Relaxed structures: P21/m Zn3Mo2O9(001) on C2/m AlNbO4(20-1)

2 cells of Zn3Mo2O9(001) on 4 of AlNbO4(20-1), with [100] along [010]; the film is strained by +4.1% and −2.7% in the plane and −0.8% along its normal. The learned potential PET-MAD placed the film on the substrate, for up to three pairs of terminations. DFT then relaxed up to 6 Å on each side of the interface, with the rest of the substrate held and the rest of the film rigid, and the same atoms of each slab alone.

The strained slab of P21/m Zn3Mo2O9(001) alone (24 Mo, 108 O and 36 Zn atoms), relaxed in r2SCAN+rVV10:
168
Lattice="-7.5097 0 0 0 -14.7673 0 0 0 35.84" pbc="T T F"
O -1.823 -10.882 6.655
O -5.96 -7.302 7.027
O -2.664 -3.698 7.011
O -6.028 -0.016 7.003
O -3.458 -0.1 8.235
Mo -1.962 -10.86 8.331
O -3.441 -7.221 8.296
Mo -5.208 -7.197 8.53
Mo -5.247 -0.131 8.492
Mo -2.102 -3.737 8.597
O -3.707 -10.894 8.767
O -1.169 -5.271 8.894
O -1.168 -12.31 8.997
O -1.209 -9.318 8.976
O -1.203 -2.192 8.985
Zn -1.734 -7.317 9.058
Zn -1.907 -0.285 9.162
O -5.752 -5.649 9.302
O -5.765 -1.697 9.281
O -5.775 -13.535 9.501
O -5.743 -8.633 9.514
Zn -5.253 -10.576 9.632
Zn -5.383 -3.644 9.561
O -3.508 -3.758 9.682
Zn -7.42 -12.872 10.452
O -0.766 -14.713 10.604
Zn -7.476 -5.486 10.627
O -6.686 -10.992 10.738
Zn -0.013 -9.146 10.722
O -0.73 -7.291 10.694
Zn -7.468 -1.797 10.683
O -6.823 -3.654 10.84
O -3.747 -14.696 11.828
O -3.764 -7.348 11.796
Zn -1.823 -14.577 12.213
O -1.524 -12.45 12.182
O -1.521 -9.582 12.16
Zn -1.871 -7.189 12.223
O -1.57 -5.086 12.165
O -1.545 -2.181 12.164
O -6.191 -1.37 12.337
O -6.209 -13.258 12.372
O -6.212 -8.749 12.395
O -6.176 -5.864 12.35
Zn -5.919 -11.189 12.483
O -3.987 -10.999 12.482
Zn -5.904 -3.731 12.489
O -3.999 -3.602 12.608
Mo -5.25 -14.705 12.765
Mo -5.25 -7.322 12.765
Mo -2.267 -11.005 12.897
Mo -2.267 -3.621 12.897
O -1.746 -14.703 14.107
O -1.746 -7.319 14.107
O -6.467 -11.004 14.275
O -6.467 -3.621 14.275
O -4.847 -14.692 14.482
O -4.847 -7.309 14.482
O -2.051 -11.004 14.645
O -2.051 -3.621 14.645
Mo -1.535 -14.7 15.856
Mo -1.535 -7.316 15.856
Mo -6.063 -10.995 15.992
Mo -6.063 -3.612 15.992
O -7.322 -14.666 16.163
O -7.322 -7.282 16.163
Zn -5.417 -14.721 16.319
Zn -5.417 -7.338 16.319
O -5.139 -12.437 16.429
O -5.146 -9.526 16.425
O -5.139 -5.053 16.429
O -5.146 -2.142 16.425
Zn -1.94 -10.99 16.547
Zn -1.94 -3.607 16.547
O -2.24 -13.256 16.599
O -2.253 -8.776 16.589
O -2.24 -5.872 16.599
O -2.253 -1.392 16.589
O -0.04 -11.04 16.93
O -0.04 -3.656 16.93
O -4.525 -14.69 18.01
O -4.525 -7.306 18.01
Zn -3.79 -12.852 18.053
O -3.062 -11.011 18.103
Zn -3.795 -9.16 18.061
Zn -3.79 -5.468 18.053
O -3.062 -3.627 18.103
Zn -3.795 -1.776 18.061
O -0.039 -14.667 19.19
O -0.039 -7.284 19.19
O -5.355 -12.453 19.51
O -5.335 -9.546 19.523
O -5.355 -5.069 19.51
O -5.335 -2.163 19.523
Zn -5.648 -14.692 19.564
Zn -5.648 -7.308 19.564
O -2.454 -13.262 19.689
O -2.442 -8.791 19.69
O -2.454 -5.879 19.689
O -2.442 -1.408 19.69
Zn -2.174 -10.988 19.798
Zn -2.174 -3.604 19.798
O -0.269 -11.031 19.957
O -0.269 -3.647 19.957
Mo -1.527 -14.705 20.125
Mo -1.527 -7.322 20.125
Mo -6.054 -11.005 20.256
Mo -6.054 -3.621 20.256
O -5.533 -14.703 21.467
O -5.533 -7.319 21.467
O -2.744 -11.004 21.634
O -2.744 -3.621 21.634
O -1.125 -14.692 21.841
O -1.125 -7.309 21.841
O -5.838 -11.004 22.004
O -5.838 -3.621 22.004
Mo -5.322 -14.7 23.215
Mo -5.322 -7.316 23.215
Mo -2.341 -10.995 23.351
Mo -2.341 -3.612 23.351
O -3.599 -14.666 23.522
O -3.599 -7.282 23.522
Zn -1.682 -7.463 23.627
Zn -1.682 -0.08 23.627
O -1.398 -12.425 23.76
O -1.399 -9.54 23.754
O -1.398 -5.041 23.76
O -1.399 -2.157 23.754
Zn -5.748 -10.855 23.902
Zn -5.748 -3.472 23.902
O -6.061 -13.271 23.952
O -6.027 -8.771 23.951
O -6.061 -5.887 23.952
O -6.027 -1.388 23.951
O -3.836 -11.005 24.299
O -3.836 -3.622 24.299
O -0.825 -14.701 25.327
O -0.825 -7.318 25.327
Zn -0.088 -12.849 25.405
Zn -0.088 -5.465 25.405
O -6.87 -10.993 25.463
O -6.87 -3.609 25.463
Zn -0.198 -9.191 25.605
Zn -0.198 -1.807 25.605
Zn -2.319 -14.471 26.449
Zn -2.319 -7.087 26.449
O -4.119 -14.758 26.55
O -4.119 -7.375 26.55
O -1.899 -12.532 26.707
O -1.914 -9.532 26.695
O -1.899 -5.148 26.707
O -1.914 -2.148 26.695
Zn -5.83 -11.098 27.032
Zn -5.83 -3.715 27.032
O -6.442 -13.145 27.157
O -6.482 -8.861 27.225
O -6.442 -5.761 27.157
O -6.482 -1.478 27.225
Mo -5.586 -14.708 27.567
Mo -2.421 -11.012 27.576
Mo -5.586 -7.324 27.567
Mo -2.421 -3.628 27.576
O -4.194 -11.016 27.866
O -4.194 -3.632 27.866
O -1.624 -11 29.062
O -1.624 -3.616 29.062
O -5.114 -14.678 29.181
O -5.114 -7.295 29.181

The interface (32 Al, 24 Mo, 32 Nb, 236 O and 36 Zn atoms), relaxed in r2SCAN+rVV10:
360
Lattice="-7.5097 0 0 0 -14.7673 0 0 0 57.6" pbc="T T F"
O -7.509 -9.655 7.038
O -3.754 -9.655 7.038
O -5.631 -2.272 7.038
O -1.877 -2.272 7.038
Nb -5.631 -9.729 7.757
Nb -1.876 -9.729 7.757
Nb -7.508 -2.345 7.757
Nb -3.753 -2.345 7.757
O -5.632 -11.271 8.654
O -1.877 -11.271 8.654
O -3.755 -3.888 8.654
O 0 -3.888 8.654
O -5.635 -8.396 8.919
O -1.88 -8.396 8.919
O -3.758 -1.013 8.919
O -0.003 -1.013 8.919
O -3.755 -13.099 9.586
O 0 -13.099 9.586
O -5.632 -5.715 9.586
O -1.877 -5.715 9.586
Al -5.632 -12.695 9.807
Al -1.877 -12.695 9.807
Al -3.755 -5.312 9.807
Al 0 -5.312 9.807
Al -7.509 -14.714 10.486
Al -3.754 -14.714 10.486
Al -5.631 -7.33 10.486
Al -1.876 -7.33 10.486
O -5.632 -14.39 10.686
O -1.877 -14.39 10.686
O -3.754 -7.007 10.686
O 0 -7.007 10.686
O -5.633 -11.828 11.394
O -1.878 -11.828 11.394
O -5.633 -8.934 11.439
O -1.878 -8.934 11.439
O -3.755 -4.444 11.394
O 0 -4.444 11.394
O -3.755 -1.551 11.439
O -0.001 -1.551 11.439
O -3.755 -13.794 12.277
O 0 -13.794 12.277
O -5.633 -6.41 12.277
O -1.878 -6.41 12.277
Nb -5.632 -10.347 12.536
Nb -1.877 -10.347 12.536
Nb -3.755 -2.963 12.536
Nb 0 -2.963 12.536
Nb -5.633 -13.696 12.827
Nb -1.878 -13.696 12.827
Nb -3.755 -6.312 12.827
Nb -0.001 -6.312 12.827
O -3.755 -10.264 13.097
O 0 -10.264 13.097
O -5.632 -2.881 13.097
O -1.877 -2.881 13.097
O -3.755 -7.728 13.924
O 0 -7.728 13.924
O -5.632 -0.344 13.924
O -1.877 -0.344 13.924
O -5.632 -12.21 13.953
O -1.877 -12.21 13.953
O -3.755 -4.827 13.953
O 0 -4.827 13.953
O -5.632 -9.705 14.626
O -1.877 -9.705 14.626
O -3.755 -2.322 14.626
O 0 -2.322 14.626
Al -3.755 -9.336 14.802
Al 0 -9.336 14.802
Al -5.632 -1.953 14.802
Al -1.877 -1.953 14.802
Al -5.632 -11.404 15.61
Al -1.877 -11.404 15.61
Al -3.755 -4.02 15.61
Al 0 -4.02 15.61
O -3.755 -11.035 15.786
O 0 -11.035 15.786
O -5.632 -3.651 15.786
O -1.877 -3.651 15.786
O -5.632 -13.013 16.488
O -1.877 -13.013 16.488
O -3.755 -8.53 16.459
O 0 -8.53 16.459
O -3.755 -5.629 16.488
O 0 -5.629 16.488
O -5.632 -1.147 16.459
O -1.877 -1.147 16.459
O -5.632 -10.477 17.317
O -1.877 -10.477 17.317
O -3.755 -3.093 17.317
O 0 -3.093 17.317
Nb -5.632 -14.426 17.592
Nb -1.877 -14.426 17.592
Nb -3.755 -7.042 17.592
Nb 0 -7.042 17.592
Nb -3.755 -10.359 17.869
Nb 0 -10.359 17.869
Nb -5.632 -2.976 17.869
Nb -1.877 -2.976 17.869
O -3.755 -14.308 18.145
O 0 -14.308 18.145
O -5.632 -6.924 18.145
O -1.877 -6.924 18.145
O -3.755 -11.772 18.973
O 0 -11.772 18.973
O -3.755 -8.871 19.002
O 0 -8.871 19.002
O -5.632 -4.388 18.973
O -1.877 -4.388 18.973
O -5.632 -1.487 19.002
O -1.877 -1.487 19.002
O -5.632 -13.75 19.675
O -1.877 -13.75 19.675
O -3.755 -6.366 19.675
O 0 -6.366 19.675
Al -3.755 -13.381 19.852
Al 0 -13.381 19.852
Al -5.632 -5.997 19.852
Al -1.877 -5.997 19.852
Al -3.755 -8.065 20.659
Al 0 -8.065 20.659
Al -5.632 -0.681 20.659
Al -1.877 -0.681 20.659
O -5.632 -7.696 20.836
O -1.877 -7.696 20.836
O -3.755 -0.312 20.836
O 0 -0.312 20.836
O -3.755 -12.575 21.509
O 0 -12.575 21.509
O -3.755 -9.674 21.538
O 0 -9.674 21.538
O -5.632 -5.191 21.509
O -1.877 -5.191 21.509
O -5.632 -2.29 21.538
O -1.877 -2.29 21.538
O -5.622 -14.522 22.36
O -1.882 -14.524 22.37
O -7.504 -7.13 22.363
O -3.762 -7.135 22.362
Nb -7.491 -11.085 22.638
Nb -3.754 -11.088 22.633
Nb -5.631 -3.698 22.643
Nb -1.906 -3.699 22.645
Nb -7.505 -14.416 22.902
Nb -3.754 -14.435 22.93
Nb -5.633 -7.029 22.924
Nb -1.878 -7.029 22.901
O -5.624 -10.977 23.183
O -1.866 -11 23.174
O -3.773 -3.599 23.17
O -0.009 -3.607 23.19
O -1.874 -8.479 23.942
O -7.489 -1.095 23.939
O -5.636 -8.449 24.018
O -7.486 -12.957 24.08
O -3.763 -12.944 24.06
O -5.626 -5.568 24.105
O -1.897 -5.557 24.062
O -3.755 -1.048 24.079
O -3.745 -10.381 24.739
O -1.91 -2.995 24.744
O -7.491 -10.39 24.752
O -5.634 -2.974 24.787
Al -1.864 -10.09 24.904
Al -0.025 -2.68 24.918
Al -5.614 -10.034 24.99
Al -3.778 -2.602 25.101
Al -3.747 -12.068 25.64
Al -1.874 -4.674 25.643
Al -7.495 -12.073 25.661
Al -5.641 -4.661 25.678
O -1.878 -11.698 25.844
O -5.614 -11.649 25.887
O -7.508 -4.266 25.862
O -3.75 -4.263 25.914
O -1.8 -9.036 26.407
O -0.3 -1.571 26.382
O -5.514 -8.966 26.571
O -1.749 -6.115 26.743
O -3.873 -1.568 26.715
O -3.815 -13.473 26.819
O -7.474 -13.439 26.868
O -5.589 -6.007 26.959
Nb -1.737 -7.705 27.558
Nb -0.214 -0.301 27.598
Nb -5.383 -7.617 27.735
Nb -3.812 -0.147 27.856
O -3.512 -7.78 28.276
O -7.476 -7.954 28.366
O -6.012 -0.741 28.384
O -1.958 -0.321 28.447
O -4.402 -13.979 29.584
O -6.751 -3.885 29.576
Zn -5.998 -2.194 29.57
Zn -5.551 -12.526 29.734
O -6.572 -10.989 29.746
Zn -6.708 -9.126 29.783
O -5.547 -7.402 29.832
Zn -6.091 -5.572 29.928
O -2.204 -3.699 30.722
O -2.156 -11.294 30.778
O -7.338 -13.445 30.938
O -4.514 -2.017 30.923
O -7.435 -1.543 31.034
Zn -0.269 -11.451 31.139
Zn -0.327 -3.686 31.12
O -2.54 -7.059 31.2
Zn -4.218 -14.64 31.347
Zn -4.368 -7.578 31.326
O -4.664 -4.939 31.274
O -4.372 -9.546 31.385
O -0.253 -8.764 31.393
O -7.495 -5.87 31.406
Mo -3.702 -3.509 31.596
O -2.299 -0.031 31.623
O -4.66 -12.365 31.696
Mo -0.567 -0.065 31.791
Mo -3.527 -11.022 31.855
Mo -0.96 -7.243 31.944
O -0.115 -11.09 33.013
O -0.221 -3.58 33.026
O -4.89 -7.296 33.179
O -4.836 -0.016 33.165
O -3.363 -3.412 33.318
O -0.265 -14.754 33.519
O -2.944 -10.932 33.519
O -1.098 -7.261 33.695
Mo -7.447 -10.992 34.755
Mo -7.447 -3.608 34.755
Mo -4.466 -14.696 34.891
Mo -4.466 -7.312 34.891
O -5.724 -11.026 35.062
O -5.724 -3.642 35.062
Zn -3.82 -10.97 35.218
Zn -3.82 -3.587 35.218
O -3.541 -13.254 35.329
O -3.549 -8.782 35.324
O -3.541 -5.871 35.329
O -3.549 -1.398 35.324
Zn -0.343 -14.701 35.447
Zn -0.343 -7.318 35.447
O -0.643 -12.435 35.498
O -0.656 -9.532 35.489
O -0.643 -5.052 35.498
O -0.656 -2.148 35.489
O -5.952 -14.652 35.829
O -5.952 -7.268 35.829
O -2.928 -11.001 36.91
O -2.928 -3.618 36.91
O -1.464 -14.681 37.002
Zn -2.193 -12.839 36.953
Zn -2.198 -9.148 36.961
O -1.464 -7.297 37.002
Zn -2.193 -5.456 36.953
Zn -2.198 -1.764 36.961
O -5.952 -11.024 38.089
O -5.952 -3.641 38.089
O -3.758 -13.239 38.41
O -3.738 -8.761 38.422
O -3.758 -5.855 38.41
O -3.738 -1.378 38.422
Zn -4.051 -10.999 38.463
Zn -4.051 -3.616 38.463
O -0.857 -12.429 38.589
O -0.845 -9.517 38.59
O -0.857 -5.045 38.589
O -0.845 -2.133 38.59
Zn -0.577 -14.704 38.697
Zn -0.577 -7.32 38.697
O -6.181 -14.661 38.856
O -6.181 -7.277 38.856
Mo -7.44 -10.986 39.024
Mo -7.44 -3.603 39.024
Mo -4.457 -14.687 39.155
Mo -4.457 -7.303 39.155
O -3.936 -10.989 40.366
O -3.936 -3.605 40.366
O -1.147 -14.687 40.533
O -1.147 -7.303 40.533
O -7.037 -10.999 40.741
O -7.037 -3.615 40.741
O -4.241 -14.687 40.903
O -4.241 -7.303 40.903
Mo -3.725 -10.992 42.114
Mo -3.725 -3.608 42.114
Mo -0.743 -14.696 42.25
Mo -0.743 -7.312 42.25
O -2.002 -11.026 42.421
O -2.002 -3.642 42.421
Zn -0.097 -10.97 42.577
Zn -0.097 -3.587 42.577
O -7.329 -13.254 42.688
O -7.336 -8.782 42.684
O -7.329 -5.871 42.688
O -7.336 -1.398 42.684
Zn -4.13 -14.701 42.806
O -4.443 -9.532 42.848
Zn -4.13 -7.318 42.806
O -4.443 -2.148 42.848
O -4.43 -12.435 42.858
O -4.43 -5.052 42.858
O -2.23 -14.652 43.188
O -2.23 -7.268 43.188
Zn -5.98 -12.839 44.312
O -6.715 -11.001 44.269
Zn -5.985 -9.148 44.32
Zn -5.98 -5.456 44.312
O -6.715 -3.618 44.269
Zn -5.985 -1.764 44.32
O -5.252 -14.681 44.361
O -5.252 -7.297 44.361
O -2.229 -11.024 45.448
O -2.229 -3.641 45.448
O -0.073 -13.237 45.714
O -0.061 -8.773 45.739
O -0.073 -5.853 45.714
O -0.061 -1.389 45.739
Zn -0.311 -11.03 45.851
Zn -0.311 -3.646 45.851
O -2.538 -14.709 46.036
O -4.664 -12.453 45.972
O -4.652 -9.554 45.962
O -2.538 -7.326 46.036
O -4.664 -5.07 45.972
O -4.652 -2.17 45.962
Zn -4.454 -14.649 46.113
Zn -4.454 -7.266 46.113
Mo -0.83 -14.695 46.392
Mo -3.721 -11.004 46.37
Mo -0.83 -7.311 46.392
Mo -3.721 -3.62 46.37
O -0.021 -11.035 47.742
O -0.021 -3.651 47.742
O -4.963 -14.672 47.952
O -4.963 -7.288 47.952
O -0.718 -14.667 48.144
O -3.277 -10.995 48.084
O -0.718 -7.283 48.144
O -3.277 -3.611 48.084
Mo -0.016 -11.085 49.517
Mo -0.016 -3.702 49.517
Mo -4.621 -14.609 49.696
Zn -4.077 -10.529 49.721
Mo -4.621 -7.226 49.696
Zn -4.077 -3.145 49.721
Zn -0.343 -7.789 49.905
Zn -0.343 -0.405 49.905
O -3.763 -13.172 50.096
O -0.761 -12.523 50.09
O -5.833 -11.049 50.082
O -3.763 -5.788 50.096
O -0.761 -5.14 50.09
O -5.833 -3.665 50.082
O -0.831 -9.612 50.167
O -3.7 -8.707 50.154
O -0.831 -2.228 50.167
O -3.7 -1.323 50.154
O -6.183 -14.638 50.566
O -6.183 -7.255 50.566

The strained slab of P21/m Zn3Mo2O9(001) alone (24 Mo, 108 O and 36 Zn atoms), relaxed in r2SCAN+rVV10:
168
Lattice="-7.5097 0 0 0 -14.7673 0 0 0 34.56" pbc="T T F"
O -6.462 -10.951 6.812
O -6.462 -3.568 6.812
O -5.397 -14.646 6.876
O -5.397 -7.262 6.875
Zn -5.943 -12.799 6.992
Zn -5.943 -9.106 6.995
Zn -5.943 -5.416 6.992
Zn -5.943 -1.723 6.995
O -2.126 -10.947 7.887
O -2.126 -3.565 7.887
Zn -0.223 -10.952 8.237
Zn -0.223 -3.569 8.237
O -0.035 -13.173 8.265
O -0.029 -8.727 8.277
O -0.034 -5.789 8.266
O -0.03 -1.344 8.276
Zn -4.364 -14.645 8.477
O -4.505 -12.423 8.461
O -4.511 -9.488 8.475
Zn -4.364 -7.261 8.477
O -4.506 -5.04 8.462
O -4.51 -2.104 8.474
O -2.454 -14.647 8.557
O -2.454 -7.263 8.554
Mo -3.582 -10.955 8.862
Mo -3.582 -3.572 8.862
Mo -0.756 -14.641 8.964
Mo -0.757 -7.257 8.964
O -0.16 -10.951 10.169
O -0.16 -3.567 10.169
O -4.898 -14.647 10.341
O -4.898 -7.263 10.341
O -3.146 -10.965 10.565
O -3.146 -3.581 10.565
O -0.598 -14.631 10.711
O -0.602 -7.247 10.711
Mo -7.454 -10.944 11.912
Mo -7.454 -3.561 11.912
Mo -4.472 -14.649 12.047
Mo -4.472 -7.265 12.047
O -5.731 -10.979 12.219
O -5.731 -3.595 12.219
Zn -3.826 -10.923 12.375
Zn -3.826 -3.539 12.375
O -3.548 -13.207 12.485
O -3.555 -8.735 12.481
O -3.548 -5.824 12.485
O -3.555 -1.351 12.481
Zn -0.349 -14.654 12.603
O -0.663 -9.485 12.645
Zn -0.349 -7.27 12.603
O -0.663 -2.101 12.645
O -0.649 -12.388 12.655
O -0.649 -5.005 12.655
O -5.959 -14.605 12.985
O -5.959 -7.221 12.985
Zn -2.2 -12.792 14.109
O -2.934 -10.954 14.066
Zn -2.204 -9.101 14.117
Zn -2.2 -5.409 14.109
O -2.934 -3.571 14.066
Zn -2.204 -1.717 14.117
O -1.471 -14.634 14.159
O -1.471 -7.25 14.159
O -5.958 -10.977 15.245
O -5.958 -3.594 15.245
O -3.764 -13.191 15.566
Zn -4.057 -10.952 15.62
O -3.745 -8.714 15.579
O -3.764 -5.808 15.566
Zn -4.057 -3.569 15.62
O -3.745 -1.331 15.579
O -0.863 -12.382 15.745
O -0.851 -9.469 15.746
O -0.863 -4.998 15.745
O -0.851 -2.086 15.746
Zn -0.583 -14.656 15.854
Zn -0.583 -7.273 15.854
O -6.188 -14.613 16.012
O -6.188 -7.23 16.012
Mo -7.446 -10.939 16.18
Mo -7.446 -3.555 16.18
Mo -4.463 -14.639 16.312
Mo -4.463 -7.256 16.312
O -3.942 -10.941 17.522
O -3.942 -3.558 17.522
O -1.154 -14.64 17.689
O -1.154 -7.256 17.689
O -7.044 -10.952 17.897
O -7.044 -3.568 17.897
O -4.247 -14.64 18.06
O -4.247 -7.256 18.06
Mo -3.731 -10.944 19.271
Mo -3.731 -3.561 19.271
Mo -0.75 -14.649 19.406
Mo -0.75 -7.265 19.406
O -2.008 -10.979 19.578
O -2.008 -3.595 19.578
Zn -0.104 -10.923 19.734
Zn -0.104 -3.539 19.734
O -7.335 -13.207 19.844
O -7.342 -8.735 19.84
O -7.335 -5.824 19.844
O -7.342 -1.351 19.84
Zn -4.136 -14.654 19.962
O -4.437 -12.388 20.014
O -4.45 -9.485 20.004
Zn -4.136 -7.27 19.962
O -4.437 -5.005 20.014
O -4.45 -2.101 20.004
O -2.236 -14.605 20.344
O -2.236 -7.221 20.344
O -6.721 -10.954 21.425
O -6.721 -3.571 21.425
O -5.258 -14.634 21.518
Zn -5.987 -12.792 21.468
Zn -5.992 -9.101 21.476
O -5.258 -7.25 21.518
Zn -5.987 -5.409 21.468
Zn -5.992 -1.717 21.476
O -2.236 -10.977 22.604
O -2.236 -3.594 22.604
O -0.08 -13.19 22.87
O -0.068 -8.726 22.895
O -0.08 -5.806 22.87
O -0.068 -1.342 22.895
Zn -0.318 -10.982 23.008
Zn -0.318 -3.599 23.008
O -4.671 -12.406 23.129
O -4.658 -9.507 23.119
O -4.671 -5.023 23.129
O -4.658 -2.123 23.119
O -2.545 -14.662 23.193
O -2.545 -7.279 23.193
Zn -4.461 -14.602 23.27
Zn -4.461 -7.219 23.27
Mo -0.836 -14.648 23.548
Mo -3.727 -10.957 23.526
Mo -0.836 -7.264 23.548
Mo -3.727 -3.573 23.526
O -0.028 -10.988 24.898
O -0.028 -3.604 24.898
O -4.97 -14.625 25.109
O -4.97 -7.241 25.109
O -3.284 -10.948 25.241
O -3.284 -3.564 25.241
O -0.725 -14.62 25.3
O -0.725 -7.236 25.3
Mo -0.022 -11.038 26.673
Mo -0.022 -3.655 26.673
Mo -4.627 -14.562 26.852
Zn -4.083 -10.482 26.877
Mo -4.627 -7.178 26.852
Zn -4.083 -3.098 26.877
Zn -0.349 -7.742 27.061
Zn -0.349 -0.358 27.061
O -0.768 -12.476 27.246
O -5.84 -11.002 27.238
O -0.768 -5.093 27.246
O -5.84 -3.618 27.238
O -3.769 -13.125 27.252
O -0.837 -9.564 27.323
O -3.706 -8.66 27.31
O -3.769 -5.741 27.252
O -0.837 -2.181 27.323
O -3.706 -1.276 27.31
O -6.19 -14.591 27.722
O -6.19 -7.207 27.722
